Relaxed structures: Sc2MnRu2Sn

In Sc2MnRu2Sn, every Ru atom was replaced by Co, Ni, Os or Ir. Each began in the structure of Sc2MnRu2Sn, and the atoms and the lattice relaxed within its symmetry.

Sc2MnRu2Sn (P-3m1), spin-polarized, relaxed in PBEsol:
{"group": "P-3m1", "cell": {"a": 4.539, "c": 5.407}, "sites": [["Mn", "1a", 0, 0, 0], ["Ru", "2d", "1/3", "2/3", 0.6859], ["Sc", "2d", "1/3", "2/3", 0.182], ["Sn", "1b", 0, 0, 0.5]]}

Sc2MnRu2Sn (P-3m1), spin-polarized, relaxed in r2SCAN+rVV10:
{"group": "P-3m1", "cell": {"a": 4.56, "c": 5.514}, "sites": [["Mn", "1a", 0, 0, 0], ["Ru", "2d", "1/3", "2/3", 0.6852], ["Sc", "2d", "1/3", "2/3", 0.1857], ["Sn", "1b", 0, 0, 0.5]]}

Sc2MnRu2Sn (P-3m1), spin-polarized, relaxed in HSE06:
{"group": "P-3m1", "cell": {"a": 4.577, "c": 5.575}, "sites": [["Mn", "1a", 0, 0, 0], ["Ru", "2d", "1/3", "2/3", 0.6818], ["Sc", "2d", "1/3", "2/3", 0.1888], ["Sn", "1b", 0, 0, 0.5]]}

Sc2MnCo2Sn (P-3m1), spin-polarized, relaxed in PBEsol:
{"group": "P-3m1", "cell": {"a": 4.403, "c": 5.396}, "sites": [["Co", "2d", "1/3", "2/3", 0.701], ["Mn", "1a", 0, 0, 0], ["Sc", "2d", "1/3", "2/3", 0.1904], ["Sn", "1b", 0, 0, 0.5]]}

Sc2MnCo2Sn (P-3m1), spin-polarized, relaxed in r2SCAN+rVV10:
{"group": "P-3m1", "cell": {"a": 4.469, "c": 5.51}, "sites": [["Co", "2d", "1/3", "2/3", 0.6959], ["Mn", "1a", 0, 0, 0], ["Sc", "2d", "1/3", "2/3", 0.1948], ["Sn", "1b", 0, 0, 0.5]]}

Sc2MnNi2Sn (P-3m1), spin-polarized, relaxed in PBEsol:
{"group": "P-3m1", "cell": {"a": 4.428, "c": 5.484}, "sites": [["Mn", "1a", 0, 0, 0], ["Ni", "2d", "1/3", "2/3", 0.7294], ["Sc", "2d", "1/3", "2/3", 0.206], ["Sn", "1b", 0, 0, 0.5]]}

Sc2MnNi2Sn (P-3m1), spin-polarized, relaxed in r2SCAN+rVV10:
{"group": "P-3m1", "cell": {"a": 4.496, "c": 5.555}, "sites": [["Mn", "1a", 0, 0, 0], ["Ni", "2d", "1/3", "2/3", 0.7352], ["Sc", "2d", "1/3", "2/3", 0.2197], ["Sn", "1b", 0, 0, 0.5]]}

Sc2MnOs2Sn (P-3m1), spin-polarized, relaxed in PBEsol:
{"group": "P-3m1", "cell": {"a": 4.543, "c": 5.463}, "sites": [["Mn", "1a", 0, 0, 0], ["Os", "2d", "1/3", "2/3", 0.6833], ["Sc", "2d", "1/3", "2/3", 0.1782], ["Sn", "1b", 0, 0, 0.5]]}

Sc2MnOs2Sn (P-3m1), spin-polarized, relaxed in r2SCAN+rVV10:
{"group": "P-3m1", "cell": {"a": 4.567, "c": 5.546}, "sites": [["Mn", "1a", 0, 0, 0], ["Os", "2d", "1/3", "2/3", 0.6831], ["Sc", "2d", "1/3", "2/3", 0.1816], ["Sn", "1b", 0, 0, 0.5]]}

Sc2MnIr2Sn (P-3m1), spin-polarized, relaxed in PBEsol:
{"group": "P-3m1", "cell": {"a": 4.57, "c": 5.537}, "sites": [["Ir", "2d", "1/3", "2/3", 0.7026], ["Mn", "1a", 0, 0, 0], ["Sc", "2d", "1/3", "2/3", 0.1861], ["Sn", "1b", 0, 0, 0.5]]}

Sc2MnIr2Sn (P-3m1), spin-polarized, relaxed in r2SCAN+rVV10:
{"group": "P-3m1", "cell": {"a": 4.596, "c": 5.598}, "sites": [["Ir", "2d", "1/3", "2/3", 0.703], ["Mn", "1a", 0, 0, 0], ["Sc", "2d", "1/3", "2/3", 0.1882], ["Sn", "1b", 0, 0, 0.5]]}

Sc2MnIr2Sn (P-3m1), spin-polarized, relaxed in HSE06:
{"group": "P-3m1", "cell": {"a": 4.605, "c": 5.653}, "sites": [["Ir", "2d", "1/3", "2/3", 0.6971], ["Mn", "1a", 0, 0, 0], ["Sc", "2d", "1/3", "2/3", 0.1863], ["Sn", "1b", 0, 0, 0.5]]}

Sc2MnNi2Sn (P-3m1), held on the lattice of Sc2MnRu2Sn, spin-polarized, relaxed in r2SCAN:
{"group": "P-3m1", "cell": {"a": 4.575, "c": 5.534}, "sites": [["Mn", "1a", 0, 0, 0], ["Ni", "2d", "1/3", "2/3", 0.7386], ["Sc", "2d", "1/3", "2/3", 0.2238], ["Sn", "1b", 0, 0, 0.5]]}

Sc2MnNi2Sn (P-3m1), held on the lattice of Sc2MnRu2Sn, spin-polarized, relaxed in PBEsol:
{"group": "P-3m1", "cell": {"a": 4.539, "c": 5.407}, "sites": [["Mn", "1a", 0, 0, 0], ["Ni", "2d", "1/3", "2/3", 0.7368], ["Sc", "2d", "1/3", "2/3", 0.2165], ["Sn", "1b", 0, 0, 0.5]]}

Sc2MnNi2Sn (P-3m1), held on the lattice of Sc2MnRu2Sn, spin-polarized, relaxed in r2SCAN+rVV10:
{"group": "P-3m1", "cell": {"a": 4.56, "c": 5.514}, "sites": [["Mn", "1a", 0, 0, 0], ["Ni", "2d", "1/3", "2/3", 0.7378], ["Sc", "2d", "1/3", "2/3", 0.2234], ["Sn", "1b", 0, 0, 0.5]]}
